Relaxed surfaces of BeHgTe2 (Pna21)

Miller indices refer to the conventional cell with roughly a = 7.3 Å, b = 8.7 Å, c = 7.0 Å. A slab's termination, or an adsorbate's site, needn't be the most stable one. Unless it was free, the lattice is the bulk crystal's, which may come from another functional.

A (010) slab (8 Be, 8 Hg and 16 Te atoms), relaxed in r2SCAN+rVV10:
32
Lattice="7.0525 0 0 0 7.3249 0 0 0 29.6676" pbc="T T F"
Te 6.416 6.643 6.966
Te 2.401 3.997 7.376
Hg 3.827 6.318 7.814
Be 0.176 4.632 7.884
Te 5.919 3.193 9.254
Hg 7.033 0.554 9.406
Be 3.437 3.168 9.412
Te 2.777 0.8 9.699
Te 2.767 4.454 11.394
Hg 7.02 4.263 11.646
Be 3.463 6.799 11.635
Te 5.921 6.876 11.804
Te 2.392 0.436 13.584
Hg 3.492 3.04 13.713
Be 6.999 0.524 13.76
Te 6.291 2.86 13.972
Te 6.291 6.522 15.695
Be 6.999 4.186 15.907
Hg 3.492 6.703 15.955
Te 2.392 4.098 16.084
Te 5.921 3.214 17.864
Hg 7.02 0.601 18.022
Be 3.463 3.136 18.033
Te 2.767 0.792 18.273
Te 2.777 4.462 19.968
Hg 7.033 4.216 20.262
Be 3.437 6.83 20.255
Te 5.919 6.856 20.413
Be 0.176 0.97 21.784
Hg 3.827 2.656 21.853
Te 2.401 0.334 22.292
Te 6.416 2.981 22.701

A (010) slab (8 Be, 8 Hg and 16 Te atoms), relaxed in r2SCAN+rVV10:
32
Lattice="7.0525 0 0 0 7.3249 0 0 0 29.6809" pbc="T T F"
Te 5.921 3.352 6.962
Te 2.902 0.682 7.362
Hg 0.25 1.136 7.839
Be 3.813 2.816 7.869
Te 2.758 4.441 9.262
Hg 6.969 4.251 9.408
Be 3.473 6.812 9.412
Te 5.923 6.875 9.703
Te 2.383 0.43 11.389
Hg 3.488 3.022 11.631
Be 6.984 0.53 11.657
Te 6.296 2.887 11.813
Te 6.307 6.548 13.597
Hg 3.507 6.698 13.734
Be 6.987 4.204 13.757
Te 2.381 4.107 13.975
Te 5.907 3.217 15.706
Hg 7.034 0.627 15.946
Be 3.46 3.121 15.924
Te 2.78 0.776 16.083
Te 2.769 4.438 17.868
Be 3.458 6.795 18.023
Hg 7.014 4.303 18.05
Te 5.909 6.895 18.292
Te 2.397 0.45 19.978
Be 6.999 0.513 20.269
Hg 3.443 3.074 20.273
Te 6.284 2.884 20.419
Be 0.287 4.509 21.812
Hg 3.777 6.189 21.842
Te 6.429 6.643 22.319
Te 2.394 3.973 22.719

A (110) slab (8 Be, 8 Hg and 16 Te atoms), relaxed in r2SCAN+rVV10 with the first 12 atoms held:
32
Lattice="7.0525 0 0 0 11.2797 0 0 0 24.4589" pbc="T T F"
Te 6.342 1.954 10.109
Hg 3.545 1.899 10.355
Hg 0.019 8.357 11.312
Te 2.816 8.608 11.296
Hg 3.545 5.913 11.742
Te 6.342 5.662 11.759
Hg 0.019 1.092 12.7
Te 2.816 1.036 12.946
Be 3.505 9.985 13.201
Te 5.952 9.888 13.415
Be 7.032 5.045 14.021
Te 2.426 4.818 14.083
Te 2.978 7.706 7.245
Te 5.967 4.964 7.719
Hg 0.351 7.287 7.792
Be 3.782 5.713 8.204
Te 2.53 0.166 8.369
Te 5.978 9.465 8.913
Be 3.469 9.318 9.029
Be 0.312 0.091 9.061
Te 2.43 4.381 9.62
Be 7.011 4.308 9.812
Be 3.489 2.685 14.647
Te 5.957 2.916 14.575
Hg 3.893 6.838 15.336
Te 2.428 9.183 15.252
Be 6.987 8.956 15.438
Te 6.517 6.596 15.853
Hg 0.315 1.346 16.449
Hg 3.934 11.05 16.792
Te 2.86 2.273 16.961
Te 6.447 10.237 17.461

A (210) slab (16 Be, 16 Hg and 32 Te atoms), relaxed in r2SCAN+rVV10 with the first 24 atoms held:
64
Lattice="7.0525 0 0 0 18.6539 0 0 0 27.0403" pbc="T T F"
Be 3.505 14.423 11.334
Te 5.952 14.266 11.509
Hg 0.019 16.85 11.569
Te 2.816 16.724 11.787
Te 6.342 2.839 12.035
Hg 3.545 3.084 12.094
Hg 0.019 5.544 12.414
Te 2.816 5.789 12.473
Te 6.342 10.559 12.721
Hg 3.545 10.432 12.939
Te 2.426 13.016 12.999
Be 7.032 12.86 13.174
Be 3.505 17.819 13.867
Te 5.952 18.054 13.875
Te 2.426 1.34 14.002
Be 7.032 1.575 14.01
Be 3.505 6.534 14.703
Te 5.952 6.378 14.878
Hg 0.019 8.962 14.937
Te 2.816 8.835 15.155
Te 6.342 13.604 15.403
Hg 3.545 13.849 15.463
Hg 0.019 16.31 15.782
Te 2.816 16.555 15.842
Te 5.967 15.087 6.955
Te 2.433 17.16 7.068
Be 3.738 15.308 7.704
Be 0.199 16.868 7.806
Te 5.961 3.365 7.975
Te 2.94 6.069 8.299
Te 6.479 10.64 8.496
Be 3.756 3.884 8.641
Hg 0.286 5.609 8.745
Hg 6.89 13.357 8.979
Te 2.737 13.684 9.133
Hg 3.907 11.141 9.213
Hg 3.496 18.198 9.45
Te 6.323 18.418 9.364
Te 2.43 2.183 9.622
Be 7.009 2.107 9.766
Be 3.514 7.034 10.459
Te 5.966 7.324 10.499
Te 2.433 9.23 10.615
Be 7.03 9.541 10.585
Te 6.319 2.707 16.059
Hg 3.509 2.416 16.387
Te 2.449 5.081 16.369
Be 7.038 5.01 16.594
Be 3.501 9.893 17.28
Te 5.963 10.149 17.271
Te 2.436 12.09 17.374
Be 7.037 12.349 17.416
Hg 0.376 0.881 17.826
Be 3.419 17.385 18.1
Te 5.931 17.213 18.29
Hg 3.88 6.409 18.39
Hg 0.319 8.111 18.615
Te 2.94 1.038 18.714
Te 6.435 5.532 18.886
Hg 3.815 13.808 19.125
Be 0.241 15.506 19.22
Te 2.886 8.78 19.347
Te 6.465 13.327 19.57
Te 2.434 16.043 19.885

A (100) slab (8 Be, 8 Hg and 16 Te atoms), relaxed in r2SCAN+rVV10:
32
Lattice="7.0525 0 0 0 8.5778 0 0 0 26.8089" pbc="T T F"
Te 6.481 5.569 6.96
Te 5.968 0.859 7.251
Hg 3.928 5.329 7.821
Be 3.78 0.996 8.029
Te 2.399 7.662 8.257
Hg 6.854 3.217 8.441
Be 6.939 7.498 8.386
Te 2.709 3 8.755
Te 6.315 7.342 10.765
Hg 3.517 7.53 10.925
Be 3.459 3.235 11.081
Te 5.906 3.431 11.12
Te 2.375 5.196 12.021
Be 6.975 5.387 12.083
Hg 7.028 1.09 12.201
Te 2.772 1.277 12.371
Te 6.298 5.566 14.438
Hg 3.502 5.379 14.608
Be 3.448 1.098 14.726
Te 5.901 0.907 14.788
Be 6.985 7.524 15.728
Te 2.38 7.72 15.689
Hg 7.043 3.241 15.884
Te 2.788 3.053 16.044
Te 6.235 7.289 18.054
Be 3.413 3.209 18.423
Hg 3.328 7.506 18.368
Te 5.925 3.373 18.552
Be 0.254 5.285 18.78
Hg 0.402 1.04 18.988
Te 2.442 5.148 19.558
Te 2.955 1.28 19.849

A (320) slab (20 Be, 20 Hg and 40 Te atoms), relaxed in r2SCAN+rVV10 with the first 32 atoms held:
80
Lattice="7.0525 0 0 0 29.6111 0 0 0 24.9853" pbc="T T F"
Te 6.342 0.614 11.178
Te 2.426 3.088 11.174
Hg 3.545 0.514 11.409
Be 7.032 2.952 11.366
Te 2.426 10.134 11.377
Be 7.032 10.368 11.358
Hg 0.019 17.812 11.439
Te 6.342 22.478 11.374
Hg 3.545 22.728 11.405
Hg 0.019 25.209 11.442
Be 3.505 7.958 11.49
Te 5.952 8.192 11.471
Be 3.505 15.374 11.482
Te 2.816 25.459 11.474
Te 5.952 15.239 11.674
Te 2.816 17.712 11.67
Te 6.342 11.693 13.299
Te 2.426 14.166 13.296
Te 6.342 3.945 13.496
Hg 3.545 4.196 13.527
Hg 3.545 11.592 13.531
Be 7.032 14.03 13.487
Te 2.426 21.213 13.498
Be 7.032 21.447 13.48
Hg 0.019 6.676 13.564
Te 2.816 6.926 13.596
Be 3.505 19.036 13.612
Te 5.952 19.27 13.593
Be 3.505 26.452 13.604
Hg 0.019 28.891 13.561
Te 5.952 26.317 13.796
Te 2.816 28.79 13.792
Te 6.392 0.162 7.001
Te 2.928 3.513 7.133
Te 5.973 22.493 7.305
Te 2.949 25.26 7.305
Hg 0.416 2.588 7.636
Hg 3.845 0.974 7.678
Hg 0.299 24.803 7.794
Be 3.786 23.135 7.897
Te 6.52 18.996 8.949
Te 2.416 21.55 9.008
Te 6.403 11.239 9.167
Be 6.956 21.371 9.245
Te 2.442 28.68 9.221
Be 7.029 28.93 9.192
Te 2.91 14.56 9.252
Be 3.517 26.476 9.335
Te 5.972 26.729 9.34
Be 3.462 4.386 9.362
Te 2.992 6.783 9.395
Te 5.955 4.128 9.504
Hg 3.94 19.316 9.694
Hg 3.843 12.024 9.808
Hg 0.368 13.704 9.805
Hg 0.368 6.448 9.855
Be 0.247 24.76 14.966
Hg 3.84 23.095 15.079
Be 3.843 0.812 15.173
Hg 0.381 17.528 15.216
Te 2.444 25.401 15.546
Be 7 2.829 15.589
Te 6.262 15.021 15.592
Te 6.482 22.627 15.551
Te 2.455 2.656 15.679
Hg 3.361 15.406 15.691
Te 6.062 0.612 15.84
Be 3.498 7.916 15.757
Hg 7.045 10.498 15.78
Te 2.948 18.163 15.827
Te 5.972 7.857 15.928
Te 2.818 10.293 15.91
Be 0.256 6.254 17.054
Hg 3.877 4.606 17.172
Be 0.236 13.582 17.192
Be 3.755 12.023 17.263
Te 6.509 4.111 17.622
Te 2.447 6.877 17.684
Te 2.467 13.895 17.897
Te 5.988 11.808 18.031

A (120) slab (12 Be, 12 Hg and 24 Te atoms), relaxed in r2SCAN+rVV10:
48
Lattice="7.0525 0 0 0 16.9762 0 0 0 23.4223" pbc="T T F"
Te 2.398 16.947 6.894
Te 2.921 4.575 7.106
Te 2.436 12.421 7.278
Te 2.955 8.519 7.463
Hg 0.4 4.145 7.981
Be 0.242 12.718 7.998
Be 0.334 16.85 7.954
Hg 0.337 8.52 8.072
Hg 3.292 2.131 8.43
Te 6.237 14.81 8.368
Te 5.901 10.851 8.484
Hg 3.289 14.805 8.458
Be 3.416 6.426 8.63
Be 3.399 10.625 8.618
Te 6.207 1.801 8.781
Te 5.905 6.327 8.924
Te 2.373 6.274 10.845
Te 2.758 10.801 10.978
Te 2.374 1.821 11.114
Be 6.97 1.999 11.121
Be 6.97 6.215 11.123
Hg 7.009 10.54 11.123
Hg 7.021 14.839 11.152
Te 2.775 14.853 11.266
Te 6.301 4.11 12.156
Te 5.9 0.166 12.308
Hg 3.494 4.124 12.27
Hg 3.483 8.423 12.299
Be 3.444 12.748 12.299
Be 3.444 16.964 12.301
Te 6.284 8.162 12.444
Te 5.899 12.689 12.577
Te 2.379 12.636 14.499
Te 2.68 0.186 14.642
Be 6.925 8.338 14.805
Be 6.943 12.537 14.792
Te 2.375 8.112 14.938
Hg 6.815 4.158 14.964
Hg 6.818 16.832 14.992
Te 2.711 4.154 15.054
Be 3.768 6.245 15.425
Hg 3.863 10.443 15.35
Hg 3.927 14.818 15.441
Be 3.86 2.113 15.469
Te 6.482 10.444 15.959
Te 5.963 6.542 16.144
Te 6.447 14.388 16.317
Te 5.924 2.016 16.529

A (210) slab (32 Be, 32 Hg and 64 Te atoms), relaxed in r2SCAN+rVV10:
128
Lattice="7.0525 0 0 0 37.3077 0 0 0 27.8763" pbc="T T F"
Te 5.918 33.731 6.971
Te 2.389 35.787 7.085
Be 3.695 33.945 7.739
Be 0.157 35.503 7.834
Te 5.924 3.352 7.937
Te 5.908 22 7.971
Te 2.9 6.066 8.277
Te 2.884 24.714 8.29
Te 6.377 10.64 8.527
Te 6.431 29.287 8.485
Be 3.722 3.879 8.614
Be 3.713 22.531 8.638
Hg 0.245 5.595 8.725
Hg 0.229 24.241 8.735
Te 2.868 13.887 9.006
Hg 6.861 31.996 8.972
Te 6.399 18.335 9.153
Hg 3.868 29.796 9.23
Te 2.693 32.333 9.183
Hg 3.81 11.309 9.258
Hg 3.481 36.855 9.441
Te 6.3 37.039 9.408
Hg 0.315 13.005 9.507
Te 2.35 20.806 9.536
Te 2.394 2.175 9.588
Be 6.972 2.087 9.722
Be 6.895 20.644 9.742
Hg 3.844 18.487 10.077
Be 3.478 7.059 10.421
Be 3.466 25.696 10.436
Te 5.93 7.31 10.487
Te 5.916 25.986 10.472
Te 2.404 9.26 10.587
Be 6.993 9.513 10.587
Te 2.389 27.891 10.634
Be 6.989 28.199 10.576
Be 3.469 14.386 11.301
Be 3.445 33.07 11.402
Te 5.93 14.322 11.534
Hg 6.985 16.987 11.492
Te 5.898 32.904 11.509
Hg 7.024 35.468 11.667
Te 2.77 35.381 11.791
Te 2.737 16.679 11.863
Te 6.294 2.837 11.97
Te 6.278 21.458 11.995
Hg 3.471 21.73 12.047
Hg 3.491 3.093 12.071
Hg 7.023 5.548 12.421
Te 2.777 5.807 12.425
Hg 6.995 24.177 12.369
Te 2.754 24.435 12.429
Te 6.3 10.578 12.711
Te 6.289 29.235 12.706
Hg 3.49 10.395 12.957
Te 2.393 13.01 13.011
Hg 3.485 29.076 12.986
Te 2.368 31.668 13.061
Be 6.986 12.888 13.206
Be 6.969 31.533 13.204
Be 3.453 17.8 13.922
Te 5.901 18.037 13.894
Be 3.436 36.48 13.874
Te 5.887 36.719 13.914
Te 2.375 1.357 13.982
Be 6.98 1.594 13.954
Te 2.361 19.983 13.963
Be 6.962 20.222 14.003
Be 3.459 6.506 14.67
Be 3.443 25.169 14.673
Te 5.895 25.034 14.815
Te 5.919 6.384 14.865
Hg 7.017 8.999 14.919
Hg 7.011 27.625 14.89
Te 2.774 8.816 15.165
Te 2.763 27.467 15.17
Te 6.28 32.266 15.448
Te 6.303 13.587 15.452
Hg 3.497 13.846 15.456
Hg 3.469 32.525 15.507
Hg 7.017 16.301 15.805
Hg 6.998 34.972 15.829
Te 2.768 16.557 15.906
Te 2.752 35.244 15.882
Te 6.263 2.715 16.013
Te 6.296 21.321 16.085
Hg 3.498 21.233 16.209
Te 2.404 5.072 16.342
Hg 3.459 2.407 16.384
Te 2.372 23.798 16.367
Be 6.971 23.632 16.474
Be 6.995 5.007 16.575
Te 5.915 28.811 17.242
Be 3.467 9.881 17.29
Te 5.93 10.134 17.289
Be 3.463 28.502 17.3
Te 2.403 12.084 17.389
Te 2.39 30.715 17.404
Be 6.993 31.006 17.441
Be 7.004 12.334 17.455
Hg 0.317 0.907 17.799
Be 3.369 36.058 18.134
Be 3.446 17.307 18.154
Te 5.92 17.219 18.288
Te 5.877 35.896 18.34
Hg 3.841 6.389 18.369
Hg 7.007 19.847 18.435
Te 2.774 19.663 18.469
Hg 0.284 8.085 18.618
Hg 0.342 26.906 18.646
Te 2.873 1.059 18.723
Te 6.22 24.368 18.693
Te 6.394 5.507 18.871
Hg 3.335 24.705 18.904
Hg 3.755 32.461 19.141
Hg 3.771 13.799 19.151
Be 0.187 34.171 19.238
Te 2.85 8.754 19.35
Be 0.196 15.515 19.262
Te 2.905 27.414 19.391
Te 6.426 13.328 19.599
Te 6.41 31.988 19.586
Te 2.398 16.041 19.939
Te 2.382 34.702 19.905
Be 3.683 21.199 20.043
Be 0.168 22.757 20.137
Te 5.915 20.914 20.791
Te 2.392 22.97 20.905

A (110) slab (16 Be, 16 Hg and 32 Te atoms), relaxed in r2SCAN+rVV10 with the first 24 atoms held:
64
Lattice="7.0525 0 0 0 22.5594 0 0 0 25.863" pbc="T T F"
Te 2.426 9.139 11.044
Te 2.426 20.419 11.044
Be 7.032 9.042 11.258
Be 7.032 20.322 11.258
Te 6.342 6.711 11.513
Te 6.342 17.991 11.513
Hg 3.545 6.655 11.759
Hg 3.545 17.935 11.759
Hg 0.019 1.834 12.717
Te 2.816 2.085 12.7
Hg 0.019 13.113 12.717
Te 2.816 13.365 12.7
Hg 3.545 10.67 13.146
Hg 3.545 21.95 13.146
Te 6.342 10.418 13.163
Te 6.342 21.698 13.163
Hg 0.019 5.848 14.104
Hg 0.019 17.128 14.104
Te 2.816 5.793 14.35
Te 2.816 17.072 14.35
Be 3.505 3.461 14.605
Be 3.505 14.741 14.605
Te 5.952 3.364 14.819
Te 5.952 14.644 14.819
Te 2.935 20.072 6.999
Te 6.394 16.775 7.498
Hg 0.415 19.279 7.667
Hg 3.843 17.681 8.016
Te 3.008 1.148 8.605
Te 2.951 12.412 8.614
Be 3.463 21.349 9.025
Te 5.979 9.71 9.149
Hg 0.396 0.904 9.159
Hg 0.3 12.081 9.187
Te 5.957 21.139 9.22
Be 3.783 10.441 9.598
Te 2.535 4.896 9.776
Be 7.028 16.347 9.805
Te 2.437 16.106 9.886
Te 5.962 2.959 10.338
Be 3.447 2.738 10.417
Be 3.515 13.964 10.402
Te 5.965 14.224 10.367
Be 0.316 4.859 10.463
Be 3.842 7.645 15.4
Be 6.973 9.766 15.446
Te 2.435 9.544 15.525
Te 2.439 20.839 15.496
Be 7.041 21.099 15.461
Te 5.963 18.957 15.977
Te 6.061 7.607 16.088
Be 3.501 18.716 16.058
Be 0.257 2.063 16.265
Te 2.431 13.924 16.643
Hg 3.827 0.423 16.676
Te 2.453 2.794 16.714
Hg 3.922 11.6 16.704
Be 6.989 13.714 16.838
Te 6.477 0.091 17.249
Te 6.535 11.355 17.258
Hg 0.316 17.382 17.847
Hg 3.942 15.784 18.196
Te 2.868 18.288 18.365
Te 6.461 14.991 18.864
